Relaxed surfaces of LiAlMo2N4 (Pnnm)

Miller indices refer to the conventional cell with roughly a = 5.0 Å, b = 10.2 Å, c = 2.9 Å. A slab's termination, or an adsorbate's site, needn't be the most stable one. Unless it was free, the lattice is the bulk crystal's, which may come from another functional.

A (010) slab (8 Al, 8 Li, 16 Mo and 32 N atoms), relaxed in r2SCAN:
64
Lattice="4.9503 0 0 0 5.722 0 0 0 34.9162" pbc="T T F"
Li 4.888 0.187 7.485
Al 2.454 4.229 7.614
N 1.632 5.663 8.509
N 1.645 2.88 8.557
N 4.03 4.312 8.571
N 4.046 1.43 8.652
Mo 0.784 1.432 9.748
Mo 0.761 4.279 9.806
Mo 3.241 0.016 9.882
Mo 3.258 2.841 9.879
N 1.527 0.004 11.092
N 1.535 2.847 11.099
N 4.168 1.427 11.182
N 4.143 4.288 11.195
Li 2.469 1.425 12.363
Al 4.949 2.856 12.367
Li 2.474 4.29 12.358
Al 4.948 5.718 12.364
N 0.793 1.426 13.578
N 0.793 4.287 13.575
N 3.43 2.856 13.67
N 3.43 5.719 13.669
Mo 1.709 2.857 14.854
Mo 1.709 5.718 14.854
Mo 4.184 1.426 14.983
Mo 4.184 4.287 14.982
N 0.954 1.426 16.17
N 0.954 4.287 16.169
N 3.269 2.857 16.265
N 3.269 5.718 16.265
Al 2.475 1.426 17.458
Li 0 2.857 17.458
Al 2.475 4.287 17.458
Li 0 5.718 17.458
N 3.996 1.426 18.747
N 1.682 2.857 18.652
N 3.996 4.287 18.746
N 1.682 5.718 18.652
Mo 0.766 1.426 19.934
Mo 0.766 4.287 19.933
Mo 3.242 2.857 20.062
Mo 3.242 5.718 20.062
N 1.52 2.858 21.247
N 1.52 5.717 21.246
N 4.157 1.426 21.342
N 4.157 4.287 21.338
Al 0.002 5.717 22.549
Li 2.476 1.429 22.558
Al 0.002 2.857 22.553
Li 2.481 4.286 22.553
N 0.807 1.427 23.722
N 0.783 4.288 23.734
N 3.423 2.865 23.824
N 3.415 5.708 23.818
Mo 1.71 2.877 25.034
Mo 1.692 5.702 25.037
Mo 4.189 1.418 25.111
Mo 4.166 4.293 25.168
N 0.92 1.451 26.345
N 0.904 4.291 26.265
N 3.305 0.019 26.359
N 3.318 2.802 26.407
Al 2.496 1.368 27.302
Li 0.062 3.048 27.432

A (010) slab (4 Al, 4 Li, 8 Mo and 16 N atoms), relaxed in r2SCAN with the first 16 atoms held:
32
Lattice="2.861 0 0 0 4.9503 0 0 0 33.7211" pbc="T T F"
N 0 1.683 12.374
N 1.431 3.996 12.467
Mo 1.431 0.767 13.657
Mo 0 3.242 13.785
N 0 1.521 14.975
N 1.431 4.158 15.068
Al 0 0 16.263
Li 1.431 2.475 16.263
N 1.431 0.792 17.458
N 0 3.43 17.551
Mo 0 1.708 18.741
Mo 1.431 4.183 18.869
N 1.431 0.954 20.059
N 0 3.267 20.152
Li 0 0 21.347
Al 1.431 2.475 21.347
N 1.431 0.788 7.458
N 0 3.355 7.513
Mo 0 1.696 8.524
Mo 1.431 4.182 8.629
N 1.431 0.944 9.888
N 0 3.264 9.99
Li 0 0.006 11.148
Al 1.431 2.48 11.143
N 0 1.679 22.564
N 1.431 4.003 22.644
Mo 1.431 0.77 23.862
Mo 0 3.248 23.952
N 0 1.561 25.196
N 1.431 4.128 25.278
Al 0 0.052 26.436
Li 1.431 2.434 26.375

A (100) slab (6 Al, 6 Li, 12 Mo and 24 N atoms), relaxed in r2SCAN:
48
Lattice="2.861 0 0 0 10.1681 0 0 0 30.3718" pbc="T T F"
Mo 0 7.514 7.422
N 1.431 8.762 8.065
N 1.431 6.194 8.228
Li 0 0.096 8.919
Al 0 5.093 9.206
N 1.431 3.912 9.756
Mo 1.431 7.67 9.813
N 1.431 1.265 9.975
Mo 0 2.587 10.615
N 0 6.396 10.601
N 0 8.96 10.7
Al 1.431 0.024 11.452
Li 1.431 5.044 11.533
N 0 1.223 12.247
Mo 0 7.587 12.286
N 0 3.793 12.374
N 1.431 8.904 13.021
Mo 1.431 2.493 13.142
N 1.431 6.298 13.188
Li 0 0.02 13.939
Al 0 5.096 13.96
N 1.431 3.907 14.713
Mo 1.431 7.704 14.749
N 1.431 1.303 14.874
N 0 6.387 15.498
Mo 0 2.62 15.623
N 0 8.991 15.659
Al 1.431 0.012 16.411
Li 1.431 5.104 16.433
N 0 1.214 17.184
Mo 0 7.577 17.23
N 0 3.82 17.351
N 1.431 8.878 17.998
Mo 1.431 2.503 18.086
N 1.431 6.307 18.125
Li 0 10.129 18.839
Al 0 5.108 18.92
N 1.431 3.876 19.672
N 1.431 1.312 19.771
Mo 1.431 7.671 19.756
N 0 6.349 20.396
Mo 0 2.586 20.559
N 0 8.996 20.615
Al 1.431 0.009 21.166
Li 1.431 5.18 21.453
N 0 1.11 22.144
N 0 3.678 22.307
Mo 1.431 2.43 22.95

A (101) slab (10 Al, 10 Li, 20 Mo and 40 N atoms), relaxed in r2SCAN:
80
Lattice="5.7176 0 0 0 10.1681 0 0 0 27.733" pbc="T T F"
Mo 0.036 7.556 7.421
Mo 2.894 7.696 7.421
N 4.224 6.319 8.118
N 1.365 8.933 8.118
N 1.558 6.346 8.153
N 4.417 8.907 8.153
Li 2.833 0.069 8.883
Li 5.692 5.015 8.883
Al 2.875 5.095 9.051
Al 0.016 10.157 9.051
N 1.29 1.309 9.623
N 4.149 3.776 9.623
N 4.325 1.134 9.778
N 1.466 3.951 9.778
Mo 4.328 7.584 9.811
Mo 1.469 7.668 9.811
Mo 2.81 2.493 10.43
Mo 5.669 2.591 10.43
N 2.84 6.301 10.603
N 5.698 8.951 10.603
N 0.091 6.39 10.663
N 2.95 8.862 10.663
Li 1.426 0.028 11.391
Al 4.264 0.029 11.386
Al 1.405 5.055 11.386
Li 4.284 5.056 11.391
N 5.608 1.313 12.115
N 2.749 3.771 12.115
N 2.872 1.208 12.19
N 0.013 3.876 12.19
Mo 2.899 7.562 12.286
Mo 0.04 7.69 12.286
Mo 1.373 2.478 12.969
Mo 4.232 2.606 12.969
N 1.39 6.273 13.051
N 4.389 6.377 13.141
N 1.53 8.875 13.141
N 4.249 8.979 13.051
Al 2.85 0 13.866
Li 5.709 0 13.866
Li 2.85 5.084 13.866
Al 5.709 5.084 13.866
N 4.169 1.293 14.592
N 1.31 3.791 14.592
N 1.451 1.189 14.682
N 4.31 3.895 14.682
Mo 1.468 7.562 14.764
Mo 4.327 7.69 14.764
Mo 5.66 2.478 15.447
Mo 2.801 2.606 15.447
N 5.686 6.292 15.543
N 2.828 8.96 15.543
N 2.951 6.397 15.618
N 0.092 8.855 15.618
Li 1.415 5.112 16.342
Al 4.295 5.113 16.347
Al 1.436 10.139 16.347
Li 4.274 10.14 16.342
N 0.001 1.217 17.13
N 2.75 1.306 17.07
N 5.609 3.778 17.07
N 2.86 3.867 17.13
Mo 0.031 7.577 17.303
Mo 2.89 7.675 17.303
Mo 4.231 2.5 17.922
Mo 1.372 2.584 17.922
N 4.233 6.218 17.955
N 1.375 9.035 17.955
N 1.551 6.393 18.11
N 4.41 8.86 18.11
Al 5.684 0.011 18.682
Al 2.825 5.073 18.682
Li 0.008 5.153 18.85
Li 2.867 10.099 18.85
N 4.335 1.235 19.615
N 1.283 1.262 19.58
N 1.476 3.849 19.615
N 4.142 3.822 19.58
Mo 2.805 2.472 20.312
Mo 5.664 2.612 20.312

A (120) slab (6 Al, 6 Li, 12 Mo and 24 N atoms), relaxed in r2SCAN with the first 16 atoms held:
48
Lattice="2.861 0 0 0 14.1919 0 0 0 24.546" pbc="T T F"
Mo 0 13.419 10.837
N 0 1.281 11.239
N 1.431 11.949 11.216
Al 0 3.264 11.431
Li 0 10.36 11.431
N 0 5.248 11.622
N 1.431 8.772 11.645
Mo 0 7.302 12.025
Mo 1.431 0.862 12.699
N 1.431 2.961 12.832
N 0 13.496 12.938
Li 1.431 4.991 13.204
Al 1.431 12.087 13.204
N 0 10.678 13.47
N 1.431 7.021 13.576
Mo 1.431 9.12 13.709
Mo 0 10.015 7.389
N 1.431 8.604 7.601
N 0 12.104 7.65
Li 0 6.846 7.7
N 0 1.837 8.012
N 1.431 5.025 8.05
Al 0 14.11 8.06
Mo 0 3.645 8.519
Mo 1.431 11.655 9.128
N 1.431 13.744 9.284
N 0 10.076 9.383
Al 1.431 8.6 9.617
Li 1.431 1.561 9.683
N 0 7.209 9.872
N 1.431 3.515 10.062
Mo 1.431 5.634 10.132
Mo 0 2.659 14.38
N 1.431 1.191 14.746
N 0 4.699 14.69
Li 0 13.862 14.954
Al 0 6.708 15.078
N 0 8.722 15.202
N 1.431 12.306 15.166
Mo 0 10.816 15.597
Mo 1.431 4.442 16.133
N 1.431 6.313 16.347
N 0 2.811 16.556
Al 1.431 1.375 16.659
Li 1.431 8.498 16.691
N 0 0.03 17.105
N 1.431 10.697 17.089
Mo 1.431 12.653 17.099
